Relaxed surfaces of GaPt3 (Pm-3m)

Miller indices refer to the conventional cell with roughly a = 3.9 Å. A slab's termination, or an adsorbate's site, needn't be the most stable one. Unless it was free, the lattice is the bulk crystal's, which may come from another functional.

A (111) slab (7 Ga and 21 Pt atoms), relaxed in r2SCAN with the first 12 atoms held:
28
Lattice="5.5265 0 0 2.7632 4.7861 0 0 0 27.757" pbc="T T F"
Ga 0 0 11.622
Pt 2.763 0 11.622
Pt 1.382 2.393 11.622
Pt 4.145 2.393 11.622
Pt 1.382 0.798 13.879
Pt 4.145 0.798 13.879
Pt 2.763 3.191 13.879
Ga 5.526 3.191 13.879
Ga 2.763 1.595 16.135
Pt 5.526 1.595 16.135
Pt 4.145 3.988 16.135
Pt 6.908 3.988 16.135
Ga 5.526 3.191 7.126
Pt 1.392 0.804 7.155
Pt 4.134 0.804 7.155
Pt 2.763 3.179 7.155
Ga 2.763 1.595 9.348
Pt 5.526 1.597 9.39
Pt 4.146 3.988 9.39
Pt 6.907 3.988 9.39
Ga 0 0 18.409
Pt 4.146 2.394 18.367
Pt 6.907 2.394 18.367
Pt 5.526 4.785 18.367
Pt 1.371 0.792 20.602
Pt 4.155 0.792 20.602
Pt 2.763 3.203 20.602
Ga 5.526 3.191 20.631

A (221) slab (8 Ga and 24 Pt atoms), relaxed in r2SCAN with the first 12 atoms held:
32
Lattice="5.5265 0 0 2.7632 8.2897 0 0 0 23.9895" pbc="T T F"
Ga 2.763 6.448 10.366
Pt 5.526 6.448 10.366
Pt 1.382 4.145 11.018
Pt 4.145 4.145 11.018
Pt 2.763 1.842 11.669
Ga 5.526 1.842 11.669
Pt 4.145 7.829 12.32
Pt 6.908 7.829 12.32
Pt 2.763 5.526 12.972
Ga 5.526 5.526 12.972
Pt 1.382 3.224 13.623
Pt 4.145 3.224 13.623
Pt 1.389 1.171 7.24
Pt 4.137 1.171 7.24
Ga 2.763 3.174 7.68
Ga 5.526 7.279 7.765
Pt 2.763 7.263 7.916
Pt 4.159 5.067 8.411
Pt 6.894 5.067 8.411
Pt 5.526 2.783 9.041
Pt 1.389 0.507 9.792
Pt 4.138 0.507 9.792
Ga 2.763 0.885 14.244
Pt 5.526 0.908 14.224
Pt 4.118 6.824 15.01
Pt 6.935 6.824 15.01
Ga 2.763 4.584 15.607
Pt 5.526 4.616 15.582
Pt 1.387 2.356 16.174
Pt 4.14 2.356 16.174
Pt 2.763 0.083 16.689
Ga 5.526 0.135 16.697

A (110) slab (12 Ga and 36 Pt atoms), relaxed in r2SCAN with the first 20 atoms held:
48
Lattice="5.5265 0 0 0 7.8156 0 0 0 30.7994" pbc="T T F"
Ga 0 0 12.636
Pt 2.763 0 12.636
Ga 0 3.908 12.636
Pt 2.763 3.908 12.636
Pt 1.382 1.954 14.018
Pt 4.145 1.954 14.018
Pt 1.382 5.862 14.018
Pt 4.145 5.862 14.018
Pt 0 0 15.4
Ga 2.763 0 15.4
Pt 0 3.908 15.4
Ga 2.763 3.908 15.4
Pt 1.382 1.954 16.781
Pt 4.145 1.954 16.781
Pt 1.382 5.862 16.781
Pt 4.145 5.862 16.781
Ga 0 0 18.163
Pt 2.763 0 18.163
Ga 0 3.908 18.163
Pt 2.763 3.908 18.163
Pt 2.763 0 7.232
Ga 0 0 7.3
Pt 1.385 1.894 8.526
Pt 4.141 1.894 8.526
Pt 1.385 5.921 8.526
Pt 4.141 5.921 8.526
Ga 2.763 3.908 9.442
Pt 0 3.908 9.754
Ga 2.763 0 9.943
Pt 0 0 10.029
Pt 1.381 2.023 11.273
Pt 4.145 2.023 11.273
Pt 1.381 5.793 11.273
Pt 4.145 5.793 11.273
Pt 1.381 1.885 19.527
Pt 4.145 1.885 19.527
Pt 1.381 5.93 19.527
Pt 4.145 5.93 19.527
Pt 0 3.908 20.77
Ga 2.763 3.908 20.856
Pt 0 0 21.045
Ga 2.763 0 21.357
Pt 1.385 2.014 22.273
Pt 4.141 2.014 22.273
Pt 1.385 5.802 22.273
Pt 4.141 5.802 22.273
Ga 0 3.908 23.499
Pt 2.763 3.908 23.567

A (211) slab (7 Ga and 21 Pt atoms), relaxed in r2SCAN with the first 12 atoms held:
28
Lattice="5.5265 0 0 0 6.7685 0 0 0 24.5898" pbc="T T F"
Pt 1.382 2.256 10.301
Pt 4.145 2.256 10.301
Ga 0 4.512 11.098
Pt 2.763 4.512 11.098
Pt 1.382 0 11.896
Pt 4.145 0 11.896
Pt 0 2.256 12.694
Ga 2.763 2.256 12.694
Pt 1.382 4.512 13.491
Pt 4.145 4.512 13.491
Ga 0 0 14.289
Pt 2.763 0 14.289
Pt 1.37 0.169 7.372
Pt 4.156 0.169 7.372
Ga 0 2.378 7.86
Pt 2.763 2.358 7.92
Pt 1.351 4.5 8.639
Pt 4.175 4.5 8.639
Ga 2.763 6.667 9.543
Pt 0 6.703 9.613
Pt 1.382 2.279 15.016
Pt 4.144 2.279 15.016
Pt 0 4.45 16.054
Ga 2.763 4.614 16.144
Pt 1.352 6.753 16.631
Pt 4.175 6.753 16.631
Ga 0 2.16 17.287
Pt 2.763 2.329 17.289
